Relaxed structures: Ge in Ni

A learned potential found and relaxed each structure, and DFT relaxed its atoms further wherever its forces called for that.

Bulk Ni with one Ge atom (GeNi107), relaxed in r2SCAN:
108
Lattice="10.4352 0 0 0 10.4352 0 0 0 10.4352" pbc="T T T"
Ge 0.001 0.003 0.006
Ni 3.49 0.003 0.006
Ni 6.947 0.003 0.006
Ni 5.219 1.745 0.006
Ni 1.752 1.753 0.006
Ni 8.686 1.753 0.006
Ni 0.001 3.491 0.006
Ni 3.487 3.488 0.006
Ni 6.951 3.488 0.006
Ni 1.744 5.22 0.006
Ni 5.219 5.22 0.006
Ni 8.694 5.22 0.006
Ni 0.001 6.949 0.006
Ni 3.487 6.952 0.006
Ni 6.951 6.952 0.006
Ni 1.752 8.687 0.006
Ni 5.219 8.695 0.006
Ni 8.686 8.687 0.006
Ni 5.219 0.003 1.748
Ni 3.482 1.744 1.747
Ni 6.955 1.744 1.747
Ni 1.742 3.484 1.747
Ni 5.219 3.482 1.748
Ni 8.695 3.484 1.747
Ni 0.001 5.22 1.748
Ni 3.481 5.22 1.748
Ni 6.957 5.22 1.748
Ni 1.742 6.957 1.747
Ni 5.219 6.958 1.748
Ni 8.695 6.957 1.747
Ni 3.482 8.696 1.747
Ni 6.955 8.696 1.747
Ni 1.752 0.003 1.756
Ni 8.686 0.003 1.756
Ni 0.001 1.753 1.756
Ni 0.001 8.687 1.756
Ni 0.001 0.003 3.495
Ni 3.487 0.003 3.492
Ni 6.951 0.003 3.492
Ni 1.742 1.744 3.487
Ni 5.219 1.745 3.485
Ni 8.695 1.744 3.487
Ni 0.001 3.488 3.492
Ni 3.48 3.481 3.485
Ni 6.958 3.481 3.485
Ni 1.743 5.22 3.485
Ni 5.219 5.22 3.485
Ni 8.694 5.22 3.485
Ni 0.001 6.952 3.492
Ni 3.48 6.959 3.485
Ni 6.958 6.959 3.485
Ni 1.742 8.696 3.487
Ni 5.219 8.696 3.485
Ni 8.695 8.696 3.487
Ni 1.744 0.003 5.223
Ni 5.219 0.003 5.223
Ni 8.694 0.003 5.223
Ni 0.001 1.745 5.223
Ni 3.481 1.745 5.223
Ni 6.957 1.745 5.223
Ni 1.743 3.482 5.223
Ni 5.219 3.482 5.223
Ni 8.694 3.482 5.223
Ni 0.001 5.22 5.223
Ni 3.481 5.22 5.223
Ni 6.957 5.22 5.223
Ni 1.743 6.958 5.223
Ni 5.219 6.958 5.223
Ni 8.694 6.958 5.223
Ni 0.001 8.695 5.223
Ni 3.481 8.696 5.223
Ni 6.957 8.696 5.223
Ni 0.001 0.003 6.952
Ni 3.487 0.003 6.955
Ni 6.951 0.003 6.955
Ni 1.742 1.744 6.96
Ni 5.219 1.745 6.961
Ni 8.695 1.744 6.96
Ni 0.001 3.488 6.955
Ni 3.48 3.481 6.962
Ni 6.958 3.481 6.962
Ni 1.743 5.22 6.961
Ni 5.219 5.22 6.961
Ni 8.694 5.22 6.961
Ni 0.001 6.952 6.955
Ni 3.48 6.959 6.962
Ni 6.958 6.959 6.962
Ni 1.742 8.696 6.96
Ni 5.219 8.696 6.961
Ni 8.695 8.696 6.96
Ni 1.752 0.003 8.69
Ni 5.219 0.003 8.699
Ni 8.686 0.003 8.69
Ni 3.482 1.744 8.7
Ni 6.955 1.744 8.7
Ni 0.001 1.753 8.69
Ni 1.742 3.484 8.7
Ni 5.219 3.482 8.699
Ni 8.695 3.484 8.7
Ni 0.001 5.22 8.699
Ni 3.481 5.22 8.699
Ni 6.957 5.22 8.699
Ni 1.742 6.957 8.7
Ni 5.219 6.958 8.699
Ni 8.695 6.957 8.7
Ni 0.001 8.687 8.69
Ni 3.482 8.696 8.7
Ni 6.955 8.696 8.7

A periodic bicrystal of Ni with high-angle grain boundaries, with one Ge atom (GeNi87), relaxed in r2SCAN:
88
Lattice="6.9568 0 0 0 7.7779 0 -0.029 1.4908 17.7698" pbc="T T T"
Ni 1.751 2.047 0.843
Ni 5.229 2.047 0.842
Ni 0.012 5.935 0.844
Ni 3.49 5.936 0.845
Ni 0.012 3.606 1.377
Ni 3.49 3.607 1.377
Ni 1.75 7.495 1.376
Ni 5.231 7.495 1.376
Ni 0.007 1.224 2.474
Ni 3.486 1.224 2.473
Ni 1.746 5.113 2.474
Ni 5.226 5.113 2.474
Ni 0.003 3.574 3.555
Ni 3.481 3.576 3.555
Ni 1.741 7.464 3.554
Ni 5.221 7.464 3.554
Ni 1.743 2.013 4.121
Ni 5.219 2.013 4.121
Ni 0.003 5.901 4.123
Ni 3.481 5.902 4.123
Ni 0.002 0.475 4.953
Ni 3.48 0.474 4.954
Ni 1.74 4.362 4.955
Ni 5.22 4.362 4.955
Ni 0.001 2.776 5.773
Ni 3.479 2.773 5.771
Ni 1.741 6.663 5.77
Ni 5.218 6.663 5.77
Ni 1.739 1.23 6.51
Ni 5.218 1.23 6.51
Ni 0 5.12 6.514
Ni 3.479 5.119 6.509
Ni 1.739 3.566 7.286
Ni 5.217 3.566 7.286
Ni 0 7.456 7.279
Ni 3.478 7.454 7.284
Ni -0.001 1.999 8.085
Ni 3.477 2.001 8.083
Ni 1.742 5.892 8.083
Ni 5.213 5.892 8.083
Ni 3.477 4.329 8.843
Ni -0.002 4.335 8.852
Ni 1.742 8.227 8.851
Ni 5.211 8.227 8.851
Ni 1.737 2.789 9.602
Ni 5.215 2.79 9.602
Ni -0.002 6.692 9.588
Ni 3.476 6.685 9.601
Ni -0.003 1.207 10.412
Ni 3.475 1.225 10.414
Ni 1.749 5.089 10.412
Ni 5.201 5.089 10.413
Ni -0.004 3.53 11.241
Ni 1.76 7.465 11.243
Ni 5.188 7.465 11.243
Ni 3.474 3.558 11.252
Ni 1.739 2.001 11.829
Ni 5.21 2.001 11.829
Ge -0.003 5.902 11.814
Ni 3.474 5.879 11.828
Ni 1.749 4.336 12.922
Ni 5.19 4.336 12.923
Ni 3.47 8.246 12.919
Ni -0.009 8.255 12.92
Ni 1.73 1.975 14.012
Ni 5.201 1.975 14.012
Ni -0.013 5.86 14.017
Ni 3.465 5.88 14.011
Ni -0.013 3.527 14.565
Ni 3.466 3.538 14.553
Ni 1.732 7.428 14.563
Ni 5.199 7.428 14.563
Ni 1.732 5.079 15.413
Ni 5.197 5.079 15.413
Ni -0.014 8.962 15.405
Ni 3.464 8.97 15.412
Ni 1.724 2.774 16.235
Ni 5.203 2.774 16.235
Ni -0.015 6.665 16.238
Ni 3.464 6.662 16.239
Ni -0.015 4.309 16.925
Ni 3.463 4.303 16.929
Ni 1.723 8.195 16.928
Ni 5.203 8.195 16.928
Ni -0.016 2.002 17.753
Ni 3.462 2 17.755
Ni 1.723 5.89 17.756
Ni 5.201 5.89 17.756

A periodic bicrystal of Ni with high-angle grain boundaries, with one Ge atom (GeNi87), relaxed in r2SCAN:
88
Lattice="6.9568 0 0 0 7.7779 0 -0.029 1.4908 17.7698" pbc="T T T"
Ni 1.752 2.048 0.849
Ni 5.228 2.048 0.849
Ni 0.012 5.933 0.849
Ni 3.49 5.935 0.848
Ni 0.012 3.605 1.381
Ni 3.49 3.605 1.382
Ni 1.751 7.494 1.377
Ni 5.23 7.494 1.377
Ni 0.007 1.222 2.481
Ni 3.486 1.221 2.477
Ni 1.746 5.112 2.478
Ni 5.226 5.112 2.478
Ni 0.003 3.573 3.559
Ni 3.481 3.573 3.558
Ni 1.741 7.463 3.557
Ni 5.221 7.463 3.557
Ni 1.743 2.011 4.127
Ni 5.22 2.011 4.127
Ni 0.003 5.9 4.128
Ni 3.481 5.9 4.126
Ni 0.002 0.472 4.958
Ni 3.48 0.472 4.957
Ni 1.741 4.361 4.958
Ni 5.219 4.361 4.958
Ni 0.001 2.772 5.775
Ni 3.479 2.773 5.773
Ni 1.74 6.662 5.773
Ni 5.219 6.662 5.773
Ni 1.74 1.228 6.516
Ni 5.217 1.228 6.516
Ni 0 5.118 6.515
Ni 3.479 5.118 6.514
Ni 1.739 3.564 7.286
Ni 5.217 3.564 7.286
Ni 0 7.453 7.288
Ni 3.478 7.453 7.288
Ni -0.001 2 8.088
Ni 3.477 2 8.087
Ni 1.738 5.89 8.087
Ni 5.216 5.89 8.087
Ni -0.002 4.337 8.857
Ni 3.477 4.338 8.853
Ni 1.737 8.225 8.86
Ni 5.216 8.225 8.86
Ni 1.737 2.792 9.598
Ni 5.216 2.792 9.598
Ni -0.002 6.68 9.601
Ni 3.476 6.68 9.603
Ni -0.003 1.201 10.416
Ni 3.475 1.204 10.418
Ni 1.736 5.095 10.415
Ni 5.215 5.095 10.415
Ni -0.004 3.555 11.241
Ni 3.474 3.556 11.226
Ni 1.737 7.442 11.256
Ni 5.212 7.442 11.256
Ni 1.733 1.987 11.813
Ni 5.216 1.987 11.813
Ni -0.004 5.886 11.82
Ni 3.475 5.881 11.821
Ni 1.7 4.35 12.888
Ni 5.241 4.35 12.887
Ni -0.008 8.246 12.904
Ni 3.47 8.247 12.898
Ni 1.713 1.99 14.004
Ni 5.218 1.99 14.004
Ni -0.013 5.882 14.002
Ni 3.465 5.91 14.005
Ge 3.466 3.55 14.476
Ni 1.721 7.438 14.548
Ni 5.21 7.437 14.548
Ni -0.013 3.55 14.56
Ni 1.714 5.094 15.414
Ni 5.215 5.094 15.413
Ni -0.014 8.966 15.413
Ni 3.464 8.954 15.411
Ni -0.015 6.671 16.235
Ni 3.463 6.66 16.242
Ni 1.71 2.769 16.253
Ni 5.217 2.769 16.252
Ni -0.015 4.31 16.936
Ni 3.463 4.303 16.927
Ni 1.722 8.188 16.928
Ni 5.204 8.188 16.928
Ni -0.016 1.996 17.765
Ni 3.462 1.998 17.759
Ni 1.721 5.887 17.76
Ni 5.203 5.887 17.76

A periodic bicrystal of Ni with high-angle grain boundaries, with one Ge atom (GeNi87), relaxed in r2SCAN:
88
Lattice="6.9568 0 0 0 7.7779 0 -0.029 1.4908 17.7698" pbc="T T T"
Ni 1.75 2.046 0.85
Ni 5.229 2.046 0.85
Ni 0.011 5.934 0.848
Ni 3.489 5.935 0.845
Ni 0.011 3.605 1.378
Ni 3.49 3.606 1.375
Ni 1.749 7.493 1.38
Ni 5.23 7.493 1.38
Ni 0.007 1.225 2.476
Ni 3.486 1.224 2.474
Ni 1.748 5.113 2.475
Ni 5.223 5.114 2.475
Ni 0.003 3.578 3.555
Ni 3.481 3.579 3.555
Ni 1.742 7.466 3.558
Ni 5.221 7.466 3.558
Ni 1.743 2.015 4.122
Ni 5.221 2.015 4.122
Ni 0.003 5.904 4.122
Ni 3.482 5.904 4.125
Ni 0.002 0.476 4.956
Ni 3.481 0.477 4.955
Ni 1.74 4.366 4.954
Ni 5.221 4.366 4.954
Ni 0.001 2.777 5.77
Ni 3.48 2.778 5.77
Ni 1.741 6.665 5.773
Ni 5.218 6.665 5.773
Ni 1.74 1.233 6.51
Ni 5.219 1.233 6.51
Ni 0.001 5.122 6.513
Ni 3.479 5.122 6.515
Ni 1.739 3.569 7.282
Ni 5.218 3.569 7.282
Ni 0 7.458 7.283
Ni 3.479 7.459 7.284
Ni 0 2.006 8.084
Ni 3.478 2.007 8.076
Ni 1.738 5.894 8.088
Ni 5.218 5.894 8.088
Ni -0.001 4.34 8.853
Ni 3.477 4.338 8.856
Ni 1.738 8.231 8.85
Ni 5.217 8.231 8.85
Ni 1.739 2.796 9.596
Ni 5.215 2.796 9.596
Ni -0.001 6.681 9.596
Ni 3.477 6.683 9.597
Ni -0.002 1.208 10.404
Ni 3.476 1.224 10.404
Ni 1.736 5.094 10.418
Ni 5.216 5.093 10.418
Ni -0.003 3.565 11.235
Ni 3.475 3.556 11.244
Ni 1.726 7.44 11.229
Ni 5.224 7.44 11.228
Ni 1.717 2.007 11.823
Ni 5.234 2.008 11.822
Ni -0.003 5.881 11.825
Ni 3.476 5.876 11.82
Ni 1.725 4.354 12.909
Ni 5.215 4.354 12.909
Ge 3.47 8.218 12.91
Ni -0.009 8.254 12.909
Ni 1.708 1.988 14.012
Ni 5.219 1.987 14.01
Ni -0.014 5.86 14.008
Ni 3.464 5.852 14.015
Ni -0.014 3.54 14.561
Ni 3.465 3.533 14.557
Ni 1.716 7.416 14.569
Ni 5.213 7.415 14.568
Ni 1.723 5.07 15.407
Ni 5.204 5.07 15.406
Ni -0.015 8.963 15.42
Ni 3.463 8.978 15.422
Ni 1.724 2.769 16.242
Ni 5.201 2.769 16.242
Ni -0.016 6.655 16.241
Ni 3.463 6.655 16.241
Ni -0.016 4.301 16.93
Ni 3.462 4.299 16.928
Ni 1.723 8.192 16.933
Ni 5.202 8.192 16.933
Ni -0.017 1.998 17.758
Ni 3.462 2.001 17.765
Ni 1.721 5.886 17.753
Ni 5.201 5.887 17.753

A periodic bicrystal of Ni with high-angle grain boundaries, with one Ge atom (GeNi95), relaxed in r2SCAN:
96
Lattice="7.3788 0 0 0 7.3788 0 0 0 19.0574" pbc="T T T"
Ni 0.615 0.822 0.33
Ni 3.077 0.822 0.33
Ni 5.535 0.819 0.321
Ni 1.846 2.909 0.881
Ni 4.307 2.906 0.885
Ni 6.764 2.906 0.885
Ni 0.616 4.942 1.475
Ni 3.076 4.942 1.475
Ni 5.535 4.936 1.479
Ni 1.846 6.97 2.083
Ni 4.305 6.963 2.071
Ni 6.766 6.963 2.071
Ni 0.624 1.668 2.589
Ni 3.067 1.668 2.589
Ni 5.535 1.655 2.581
Ni 1.846 3.728 3.202
Ni 4.299 3.731 3.216
Ni 6.772 3.731 3.216
Ni 0.625 5.719 3.861
Ni 3.067 5.719 3.861
Ni 5.535 5.739 3.854
Ni 4.285 0.443 4.341
Ni 6.785 0.443 4.341
Ni 1.846 0.457 4.354
Ni 0.636 2.454 4.847
Ni 3.056 2.454 4.847
Ge 5.535 2.43 4.863
Ni 4.304 6.148 5.909
Ni 6.766 6.148 5.909
Ni 1.846 6.151 5.908
Ni 0.624 4.157 6.406
Ni 3.068 4.157 6.406
Ni 5.535 4.163 6.394
Ni 1.846 2.035 6.907
Ni 4.288 2.036 6.914
Ni 6.782 2.036 6.914
Ni 0.616 0.034 7.546
Ni 3.076 0.034 7.546
Ni 5.535 0.028 7.552
Ni 1.846 5.358 8.161
Ni 4.303 5.356 8.166
Ni 6.767 5.356 8.166
Ni 0.617 3.287 8.683
Ni 3.075 3.287 8.683
Ni 5.535 3.285 8.674
Ni 1.846 1.254 9.278
Ni 4.308 1.253 9.277
Ni 6.763 1.253 9.277
Ni 0.616 6.597 9.87
Ni 3.075 6.597 9.87
Ni 5.535 6.594 9.873
Ni 1.846 4.514 10.428
Ni 4.306 4.511 10.428
Ni 6.764 4.511 10.428
Ni 0.616 2.475 11.019
Ni 3.075 2.475 11.019
Ni 5.535 2.476 11.017
Ni 1.846 0.446 11.617
Ni 4.306 0.446 11.617
Ni 6.765 0.446 11.617
Ni 0.616 5.752 12.134
Ni 3.076 5.752 12.134
Ni 5.535 5.751 12.135
Ni 1.846 3.692 12.751
Ni 4.305 3.691 12.75
Ni 6.765 3.691 12.75
Ni 0.616 1.691 13.391
Ni 3.075 1.691 13.391
Ni 5.535 1.69 13.39
Ni 1.846 6.953 13.893
Ni 4.306 6.952 13.894
Ni 6.765 6.952 13.894
Ni 0.616 4.962 14.38
Ni 3.076 4.962 14.38
Ni 5.535 4.962 14.38
Ni 1.846 1.272 15.433
Ni 4.306 1.274 15.432
Ni 6.765 1.274 15.432
Ni 0.616 3.263 15.918
Ni 3.075 3.263 15.918
Ni 5.535 3.263 15.922
Ni 1.846 5.382 16.419
Ni 4.305 5.38 16.421
Ni 6.765 5.38 16.421
Ni 0.617 0.001 17.063
Ni 3.075 0.001 17.063
Ni 5.535 0.002 17.061
Ni 1.846 2.061 17.678
Ni 4.305 2.062 17.678
Ni 6.766 2.062 17.678
Ni 0.616 4.135 18.193
Ni 3.076 4.135 18.193
Ni 5.535 4.135 18.197
Ni 1.846 6.163 18.799
Ni 4.306 6.163 18.791
Ni 6.765 6.163 18.791

A periodic bicrystal of Ni with high-angle grain boundaries, with one Ge atom (GeNi95), relaxed in r2SCAN:
96
Lattice="7.3788 0 0 0 7.3788 0 0 0 19.0574" pbc="T T T"
Ni 0.616 0.833 0.347
Ni 3.08 0.829 0.353
Ni 5.531 0.829 0.353
Ni 1.844 2.92 0.9
Ni 4.305 2.916 0.897
Ni 6.767 2.92 0.9
Ni 0.616 4.96 1.503
Ni 3.074 4.952 1.491
Ni 5.537 4.952 1.491
Ni 1.846 6.984 2.093
Ni 4.305 6.981 2.093
Ni 6.765 6.984 2.093
Ni 0.616 1.676 2.607
Ni 3.075 1.677 2.608
Ni 5.536 1.677 2.608
Ni 1.846 3.735 3.227
Ni 4.305 3.735 3.223
Ni 6.765 3.735 3.227
Ni 0.616 5.735 3.859
Ni 3.076 5.736 3.86
Ni 5.535 5.736 3.86
Ni 1.846 0.471 4.371
Ni 4.305 0.47 4.372
Ni 6.765 0.471 4.371
Ni 0.616 2.46 4.852
Ni 3.076 2.46 4.852
Ni 5.535 2.46 4.852
Ni 1.846 6.137 5.902
Ni 4.305 6.137 5.903
Ni 6.765 6.137 5.902
Ni 0.616 4.149 6.395
Ni 3.075 4.149 6.395
Ni 5.535 4.149 6.395
Ni 1.846 2.027 6.89
Ni 4.305 2.027 6.891
Ni 6.765 2.027 6.89
Ni 0.616 0.027 7.532
Ni 3.076 0.027 7.532
Ni 5.535 0.027 7.532
Ni 1.846 5.347 8.151
Ni 4.305 5.346 8.151
Ni 6.765 5.347 8.151
Ni 0.616 3.271 8.666
Ni 3.076 3.271 8.666
Ni 5.535 3.271 8.666
Ni 1.846 1.24 9.263
Ni 4.305 1.24 9.264
Ni 6.765 1.24 9.263
Ni 0.616 6.582 9.858
Ni 3.077 6.584 9.857
Ni 5.534 6.584 9.857
Ni 1.846 4.5 10.412
Ni 4.305 4.499 10.414
Ni 6.765 4.5 10.412
Ni 0.616 2.462 11.002
Ni 3.076 2.461 11.004
Ni 5.535 2.461 11.004
Ni 1.848 0.431 11.602
Ni 4.305 0.433 11.607
Ni 6.763 0.431 11.602
Ni 0.616 5.735 12.124
Ni 3.076 5.74 12.12
Ni 5.535 5.74 12.12
Ni 1.849 3.676 12.728
Ni 4.305 3.674 12.737
Ni 6.762 3.676 12.728
Ni 0.616 1.655 13.358
Ni 3.077 1.674 13.38
Ni 5.534 1.674 13.38
Ni 1.845 6.94 13.878
Ni 4.305 6.947 13.892
Ni 6.766 6.94 13.878
Ni 0.616 4.936 14.377
Ni 3.084 4.953 14.363
Ni 5.527 4.953 14.363
Ni 1.853 1.25 15.433
Ni 6.758 1.25 15.433
Ni 4.305 1.276 15.439
Ge 0.616 3.241 15.919
Ni 3.091 3.279 15.934
Ni 5.52 3.279 15.934
Ni 1.861 5.424 16.413
Ni 4.305 5.403 16.415
Ni 6.75 5.424 16.413
Ni 0.616 0.011 17.081
Ni 3.081 0.02 17.086
Ni 5.53 0.02 17.086
Ni 1.853 2.071 17.709
Ni 4.305 2.066 17.692
Ni 6.758 2.071 17.709
Ni 0.616 4.164 18.214
Ni 3.082 4.154 18.21
Ni 5.529 4.154 18.21
Ni 1.847 6.181 18.809
Ni 4.305 6.176 18.807
Ni 6.764 6.181 18.809

A periodic bicrystal of Ni with high-angle grain boundaries, with one Ge atom (GeNi95), relaxed in r2SCAN:
96
Lattice="7.3788 0 0 0 7.3788 0 0 0 19.0574" pbc="T T T"
Ni 0.617 0.826 0.331
Ni 3.075 0.826 0.331
Ni 5.535 0.826 0.328
Ni 1.846 2.909 0.889
Ni 4.305 2.908 0.888
Ni 6.766 2.908 0.888
Ni 0.616 4.945 1.481
Ni 3.075 4.945 1.481
Ni 5.535 4.942 1.476
Ni 1.846 6.976 2.08
Ni 4.306 6.974 2.072
Ni 6.764 6.974 2.072
Ni 0.619 1.67 2.598
Ni 3.073 1.67 2.598
Ni 5.535 1.671 2.591
Ni 1.846 3.73 3.216
Ni 4.304 3.728 3.215
Ni 6.766 3.728 3.215
Ni 0.616 5.733 3.847
Ni 3.076 5.733 3.847
Ni 5.535 5.728 3.846
Ni 4.304 0.467 4.337
Ni 6.767 0.467 4.337
Ni 1.846 0.465 4.369
Ni 0.617 2.458 4.849
Ni 3.074 2.458 4.849
Ni 5.535 2.457 4.841
Ni 1.846 6.13 5.901
Ni 4.308 6.132 5.889
Ni 6.763 6.132 5.889
Ni 5.535 4.146 6.39
Ni 0.624 4.152 6.4
Ni 3.068 4.152 6.4
Ni 1.846 2.035 6.898
Ni 4.3 2.06 6.901
Ni 6.77 2.06 6.901
Ni 0.627 0.03 7.538
Ni 3.065 0.03 7.538
Ge 5.535 0.054 7.507
Ni 4.296 5.335 8.162
Ni 6.775 5.335 8.162
Ni 1.846 5.352 8.157
Ni 0.623 3.271 8.681
Ni 3.069 3.271 8.681
Ni 5.535 3.285 8.685
Ni 1.846 1.249 9.273
Ni 4.297 1.249 9.291
Ni 6.774 1.249 9.291
Ni 0.621 6.586 9.873
Ni 3.07 6.586 9.873
Ni 5.535 6.581 9.876
Ni 1.846 4.509 10.425
Ni 4.306 4.503 10.429
Ni 6.765 4.503 10.429
Ni 0.619 2.474 11.026
Ni 3.072 2.474 11.026
Ni 5.535 2.471 11.023
Ni 1.846 0.441 11.615
Ni 4.307 0.441 11.617
Ni 6.764 0.441 11.617
Ni 0.614 5.748 12.135
Ni 3.078 5.748 12.135
Ni 5.535 5.743 12.145
Ni 1.846 3.688 12.751
Ni 4.306 3.687 12.758
Ni 6.765 3.687 12.758
Ni 0.617 1.686 13.391
Ni 3.075 1.686 13.391
Ni 5.535 1.684 13.389
Ni 1.846 6.951 13.895
Ni 4.305 6.951 13.895
Ni 6.765 6.951 13.895
Ni 0.618 4.963 14.382
Ni 3.074 4.963 14.382
Ni 5.535 4.961 14.384
Ni 1.846 1.275 15.434
Ni 4.305 1.275 15.433
Ni 6.765 1.275 15.433
Ni 0.616 3.265 15.921
Ni 3.075 3.265 15.921
Ni 5.535 3.264 15.923
Ni 1.846 5.383 16.424
Ni 4.305 5.382 16.424
Ni 6.765 5.382 16.424
Ni 0.616 0.005 17.063
Ni 3.076 0.005 17.063
Ni 5.535 0.004 17.063
Ni 1.846 2.065 17.681
Ni 4.305 2.065 17.681
Ni 6.766 2.065 17.681
Ni 0.617 4.138 18.199
Ni 3.075 4.138 18.199
Ni 5.535 4.137 18.198
Ni 1.846 6.168 18.796
Ni 4.305 6.168 18.795
Ni 6.765 6.168 18.795

A periodic bicrystal of Ni with high-angle grain boundaries, with one Ge atom (GeNi99), relaxed in r2SCAN:
100
Lattice="7.3788 -2.4596 0 2.4596 7.3788 0 0 0 17.9104" pbc="T T T"
Ni 7.351 -2.417 0.019
Ni 4.908 0.048 0.02
Ni 7.342 0.032 0.017
Ni 2.421 0.054 0.024
Ni 2.439 2.491 0.02
Ni 4.893 2.505 0.022
Ni 7.343 2.513 0.019
Ni 4.879 4.948 0.023
Ni 7.36 4.946 0.02
Ni 2.445 4.967 0.019
Ni 3.661 -1.194 1.711
Ni 8.58 1.265 1.712
Ni 6.136 -1.207 1.775
Ni 1.187 1.259 1.778
Ni 3.681 1.282 1.768
Ni 6.114 1.285 1.771
Ni 3.676 3.711 1.776
Ni 6.109 3.719 1.779
Ni 8.601 3.741 1.77
Ni 3.653 6.203 1.772
Ni 2.498 0.043 3.443
Ni 4.889 -0.019 3.437
Ni 7.416 2.503 3.444
Ni 2.43 4.9 3.44
Ni 7.341 0.099 3.463
Ni 2.382 2.493 3.454
Ni 4.883 5.019 3.461
Ni 7.302 4.954 3.453
Ni 7.369 -2.431 3.665
Ni 4.91 2.489 3.664
Ni 3.708 -1.221 5.32
Ni 1.247 3.698 5.319
Ni 7.134 -0.787 5.54
Ni 1.702 0.278 5.544
Ni 5.244 0.778 5.526
Ni 3.266 2.17 5.524
Ni 6.623 2.737 5.546
Ni 4.674 4.132 5.537
Ni 8.186 4.631 5.524
Ni 2.781 5.699 5.528
Ni 5.423 -0.993 7.208
Ni 3.482 0.47 7.206
Ni 6.938 0.986 7.215
Ni 1.502 1.982 7.214
Ni 8.4 2.931 7.208
Ni 2.962 3.925 7.202
Ni 6.421 4.443 7.211
Ni 4.478 5.906 7.212
Ni 0.028 -0.008 7.275
Ni 4.947 2.45 7.269
Ni 3.716 -1.237 8.96
Ni 7.159 -0.731 8.961
Ni 1.771 0.246 8.965
Ni 5.198 0.714 8.963
Ni 3.224 2.206 8.956
Ni 6.684 2.712 8.959
Ni 1.266 3.682 8.961
Ni 4.699 4.188 8.962
Ni 8.133 4.664 8.964
Ni 2.742 5.628 8.958
Ni 2.493 7.35 10.65
Ni 5.414 -1.007 10.724
Ni 3.485 0.469 10.726
Ni 6.935 0.995 10.697
Ni 1.518 1.987 10.71
Ni 4.941 2.443 10.658
Ni 8.401 2.924 10.714
Ni 2.969 3.926 10.723
Ni 6.424 4.433 10.718
Ni 4.487 5.899 10.71
Ge 7.138 -0.804 12.4
Ni 1.731 0.247 12.392
Ni 5.241 0.776 12.428
Ni 3.266 2.168 12.422
Ni 6.613 2.724 12.388
Ni 4.68 4.126 12.394
Ni 8.175 4.578 12.434
Ni 2.798 5.684 12.41
Ni 3.715 -1.235 12.622
Ni 1.262 3.714 12.619
Ni 7.369 -2.43 14.284
Ni 4.908 2.495 14.284
Ni 4.865 -0.004 14.534
Ni 2.495 0.05 14.515
Ni 7.327 0.105 14.475
Ni 2.391 2.5 14.502
Ni 7.416 2.525 14.493
Ni 2.425 4.908 14.509
Ni 4.873 5.028 14.477
Ni 7.29 4.97 14.505
Ni 3.652 -1.193 16.247
Ni 6.131 -1.201 16.179
Ni 1.185 1.264 16.174
Ni 3.675 1.288 16.192
Ni 6.11 1.297 16.179
Ni 8.577 1.271 16.231
Ni 3.676 3.719 16.174
Ni 6.106 3.723 16.172
Ni 8.599 3.744 16.179
Ni 3.651 6.206 16.18

A periodic bicrystal of Ni with high-angle grain boundaries, with one Ge atom (GeNi99), relaxed in r2SCAN:
100
Lattice="7.3788 -2.4596 0 2.4596 7.3788 0 0 0 17.9104" pbc="T T T"
Ni 7.381 -2.443 0.027
Ni 2.45 0.026 0.027
Ni 4.934 0.026 0.023
Ni 7.372 0.005 0.027
Ni 2.471 2.464 0.023
Ni 4.922 2.477 0.022
Ni 7.373 2.489 0.023
Ni 2.472 4.948 0.027
Ni 4.909 4.927 0.023
Ni 7.393 4.927 0.027
Ni 3.692 -1.213 1.715
Ni 8.611 1.247 1.715
Ni 6.162 -1.23 1.777
Ni 1.216 1.236 1.777
Ni 3.709 1.258 1.775
Ni 6.141 1.264 1.775
Ni 3.703 3.69 1.775
Ni 6.135 3.695 1.775
Ni 8.628 3.717 1.777
Ni 3.681 6.183 1.777
Ni 2.521 0.022 3.451
Ni 4.925 -0.041 3.451
Ni 7.377 0.075 3.451
Ni 2.404 2.474 3.451
Ni 7.44 2.479 3.451
Ni 2.467 4.878 3.451
Ni 7.323 4.931 3.451
Ni 4.919 4.995 3.451
Ni 7.381 -2.443 3.672
Ni 4.922 2.477 3.668
Ni 3.692 -1.213 5.32
Ni 8.611 1.247 5.32
Ni 7.099 -0.765 5.536
Ni 1.68 0.3 5.536
Ni 5.208 0.8 5.536
Ni 3.245 2.191 5.536
Ni 6.599 2.762 5.536
Ni 4.636 4.153 5.536
Ni 8.163 4.653 5.536
Ni 2.745 5.718 5.536
Ni 5.397 -0.973 7.212
Ni 3.452 0.489 7.211
Ni 6.91 1.007 7.211
Ni 1.472 2.002 7.212
Ni 8.371 2.951 7.212
Ni 2.934 3.946 7.211
Ni 6.392 4.464 7.211
Ni 4.447 5.926 7.212
Ni 7.381 -2.443 7.273
Ni 4.922 2.477 7.274
Ni 3.692 -1.213 8.964
Ni 7.134 -0.707 8.966
Ni 1.738 0.265 8.966
Ni 5.174 0.737 8.963
Ni 8.611 1.247 8.964
Ni 3.182 2.225 8.963
Ni 6.662 2.728 8.963
Ni 4.67 4.216 8.963
Ni 8.105 4.688 8.966
Ni 2.71 5.66 8.966
Ni 4.922 2.477 10.635
Ni 7.381 -2.443 10.663
Ni 5.397 -0.979 10.72
Ni 3.449 0.488 10.716
Ni 6.91 1.004 10.716
Ni 1.467 2.001 10.72
Ni 8.377 2.952 10.72
Ni 2.934 3.949 10.716
Ni 6.394 4.465 10.716
Ni 4.447 5.932 10.72
Ni 7.098 -0.762 12.404
Ni 1.683 0.3 12.404
Ni 5.199 0.799 12.383
Ni 3.244 2.199 12.383
Ni 6.6 2.754 12.383
Ni 4.645 4.155 12.383
Ni 8.16 4.653 12.404
Ni 2.745 5.715 12.404
Ni 3.692 -1.213 12.615
Ni 8.611 1.247 12.615
Ni 7.381 -2.443 14.281
Ge 4.922 2.477 14.269
Ni 4.929 -0.06 14.487
Ni 2.511 0.021 14.498
Ni 7.377 0.066 14.498
Ni 2.385 2.469 14.487
Ni 7.459 2.484 14.487
Ni 2.467 4.887 14.498
Ni 7.333 4.932 14.498
Ni 4.914 5.014 14.487
Ni 3.692 -1.213 16.24
Ni 6.159 -1.232 16.183
Ni 1.213 1.239 16.183
Ni 3.701 1.248 16.183
Ni 8.611 1.247 16.24
Ni 6.151 1.255 16.183
Ni 3.693 3.698 16.183
Ni 6.143 3.706 16.183
Ni 8.63 3.714 16.183
Ni 3.684 6.185 16.183
